Relaxed surfaces of Se3SZr4Si8Nb4Sb4 (P4mm)

Miller indices refer to the conventional cell with roughly a = 5.1 Å, c = 16.6 Å. A slab's termination, or an adsorbate's site, needn't be the most stable one. Unless it was free, the lattice is the bulk crystal's, which may come from another functional.

A (213) slab (20 Nb, 5 S, 20 Sb, 15 Se, 40 Si and 20 Zr atoms), relaxed in r2SCAN with the first 48 atoms held:
120
Lattice="11.4858 0 0 -2.2972 17.999 0 0 0 26.429" pbc="T T F"
Nb 2.297 16.784 11.305
Zr 3.446 7.654 11.359
Sb -1.149 13.466 11.437
Se 0 4.4 11.464
Se 9.189 6.724 11.744
Zr 5.743 3.48 11.845
Sb 8.04 15.671 11.766
Nb 4.594 12.353 11.898
Si 4.02 1.276 12.138
Si 9.762 1.276 12.137
Si 2.872 10.301 12.125
Si 8.616 10.302 12.127
Zr 6.891 8.112 12.412
Nb 5.743 17.222 12.366
Sb 2.297 13.905 12.498
S 3.446 4.749 12.563
Se 1.149 7.164 12.805
Sb 0 16.111 12.827
Zr 9.189 3.92 12.906
Nb 8.04 12.793 12.959
Si 1.723 1.715 13.198
Si 7.466 1.715 13.198
Si 0.573 10.741 13.187
Si 6.317 10.742 13.189
Nb 9.189 17.664 13.427
Zr 10.337 8.534 13.481
Se 6.891 5.279 13.586
Sb 5.743 14.345 13.559
Se 4.594 7.603 13.866
Sb 3.446 16.551 13.888
Zr 1.149 4.36 13.967
Nb 0 13.233 14.02
Si 4.022 11.181 14.249
Si 9.763 11.181 14.247
Si 5.168 2.155 14.259
Si 10.911 2.155 14.26
Nb 3.446 0.103 14.488
Zr 2.297 8.991 14.534
Sb 9.189 14.784 14.62
S 10.337 5.629 14.685
Se 8.04 8.043 14.927
Sb 6.891 16.99 14.949
Zr 4.594 4.799 15.028
Nb 3.446 13.673 15.081
Si 2.872 2.595 15.32
Si 8.615 2.595 15.321
Si 1.722 11.622 15.311
Si 7.464 11.621 15.309
Se 6.865 4.914 7.394
Sb 5.64 13.767 7.456
Si 6.24 8.597 7.968
Si 5.126 17.679 8.054
Nb 3.639 15.598 8.287
Zr 4.795 6.249 8.406
Se 10.356 5.348 8.459
Sb 9.144 14.237 8.54
Zr 6.831 2.313 8.806
Nb 5.798 10.996 8.793
Si 4.066 9.022 9.022
Si 9.741 9.056 8.992
Si 2.871 17.99 8.958
Si 10.857 0.088 9.052
Sb 3.396 12.44 9.139
Zr 8.095 6.62 9.239
Se 4.481 3.47 9.274
Nb 6.859 15.942 9.258
Se 2.304 5.934 9.388
Sb 1.11 14.879 9.371
Zr 10.229 2.727 9.817
Nb 9.162 11.434 9.859
Si 2.853 0.401 10.013
Si 8.626 0.439 10.017
Si 7.51 9.374 9.973
Si 1.773 9.464 9.982
Zr 0 7.175 10.25
Sb 6.92 13.083 10.283
Nb -1.19 16.387 10.283
S 8 3.921 10.473
Se 5.788 6.247 10.766
Sb 4.59 15.149 10.751
Zr 2.363 3.117 10.877
Nb 1.169 11.917 10.853
Si 0.595 0.88 11.03
Si -0.55 9.871 11.004
Si 6.294 0.811 11.074
Si 5.191 9.878 11.066
Nb 6.878 0.545 15.529
Zr 5.719 9.4 15.542
Se 2.252 6.194 15.609
Sb 1.153 15.306 15.635
Se 0.016 8.464 15.958
Zr 8.032 5.301 16.125
Nb 6.931 14.093 16.099
Sb -1.178 17.373 16.098
Si 6.296 2.985 16.406
Si 0.534 3.075 16.415
Si -0.59 12.016 16.384
Si 5.204 12.071 16.362
Nb 10.358 1.022 16.519
Zr 9.223 9.772 16.585
S 5.692 6.378 16.917
Sb 4.633 15.589 17.011
Zr -0.052 5.804 17.134
Se 3.609 8.993 17.125
Nb -1.114 14.521 17.132
Sb 4.65 0.013 17.241
Si 8.649 12.395 17.326
Si 3.993 3.417 17.364
Si 9.759 3.382 17.376
Si 2.872 12.473 17.422
Nb 2.252 1.457 17.586
Zr 1.26 10.16 17.623
Zr 3.293 6.208 17.939
Se 9.157 7.081 17.938
Sb 8.092 16.231 17.853
Nb 2.108 14.868 18.101
Si 0.624 12.786 18.337
Si 1.837 3.853 18.416
S 1.258 7.461 18.79
Sb 0.102 16.692 18.929

A (113) slab (16 Nb, 4 S, 16 Sb, 12 Se, 32 Si and 16 Zr atoms), relaxed in r2SCAN with the first 36 atoms held:
96
Lattice="7.2642 0 0 3.6321 19.8797 0 0 0 27.1374" pbc="T T F"
Nb 3.632 0.305 11.625
Nb 7.264 0.304 11.624
Se 7.264 13.905 11.853
S 3.632 13.987 11.906
Si 1.814 7.566 12.041
Si 5.45 7.566 12.041
Si 3.632 17.53 12.057
Si 7.264 17.531 12.056
Se 5.448 11.204 12.254
Se 9.08 11.204 12.254
Nb 1.816 4.913 12.473
Nb 5.448 4.913 12.473
Zr 3.632 9.35 13.21
Zr 7.264 9.366 13.221
Sb 3.632 2.91 13.332
Sb 7.264 2.911 13.333
Si 3.632 6.57 13.562
Si 7.264 6.572 13.559
Si 5.448 16.535 13.576
Si 9.081 16.535 13.576
Sb 1.816 0.316 13.804
Sb 5.448 0.316 13.804
Zr 5.448 13.743 13.917
Zr 9.08 13.743 13.917
Nb 3.632 18.194 14.663
Nb 7.264 18.193 14.662
Se 3.632 11.915 14.891
S 7.264 11.996 14.944
Si 1.818 5.576 15.079
Si 5.446 5.576 15.079
Si 3.632 15.54 15.094
Si 7.264 15.539 15.095
Se 1.816 9.213 15.292
Se 5.448 9.213 15.292
Nb 1.816 2.922 15.511
Nb 5.448 2.922 15.511
Si 1.817 0.611 7.588
Si 5.447 0.611 7.588
Sb 1.815 4.494 7.639
Sb 5.45 4.494 7.639
Zr 5.486 17.802 8.064
Zr 9.042 17.802 8.064
Nb 3.632 2.372 8.626
Nb 7.264 2.365 8.622
Se 3.632 15.942 8.618
S 7.264 16.095 8.781
Si 1.82 9.44 9.031
Si 5.444 9.44 9.031
Si 3.632 19.619 9.012
Si 7.264 19.645 9.019
Se 5.448 13.102 9.101
Se 9.08 13.102 9.101
Nb 1.825 6.943 9.515
Nb 5.439 6.943 9.515
Sb 3.632 4.903 10.187
Sb 7.264 4.91 10.18
Zr 3.632 11.482 10.181
Zr 7.264 11.45 10.15
Si 3.632 8.597 10.488
Si 7.264 8.586 10.487
Si 5.443 18.534 10.606
Si 9.086 18.534 10.606
Sb 1.814 2.346 10.756
Sb 5.45 2.346 10.756
Zr 5.435 15.673 10.817
Zr 9.094 15.673 10.817
Zr 3.632 7.414 16.334
Zr 7.264 7.408 16.331
Sb 3.632 0.883 16.378
Sb 7.264 0.882 16.378
Si 3.632 4.572 16.544
Si 7.264 4.571 16.543
Si 5.449 14.527 16.649
Si 9.08 14.527 16.649
Sb 5.449 18.208 16.949
Sb 9.079 18.208 16.949
Zr 5.445 11.66 16.964
Zr 9.083 11.66 16.964
Nb 3.632 16.177 17.617
Nb 7.264 16.174 17.62
S 3.632 10.144 17.906
Si 1.816 3.469 18.122
Si 5.448 3.469 18.122
Se 7.264 10.053 18.059
Si 3.632 13.69 18.109
Si 7.264 13.694 18.124
Nb 1.815 0.85 18.51
Nb 5.449 0.85 18.51
Se 1.822 7.169 18.521
Se 5.442 7.169 18.521
Zr 3.632 5.268 19.106
Zr 7.264 5.274 19.104
Si 3.632 2.591 19.547
Si 7.264 2.596 19.548
Sb 3.632 18.607 19.497
Sb 7.264 18.61 19.5
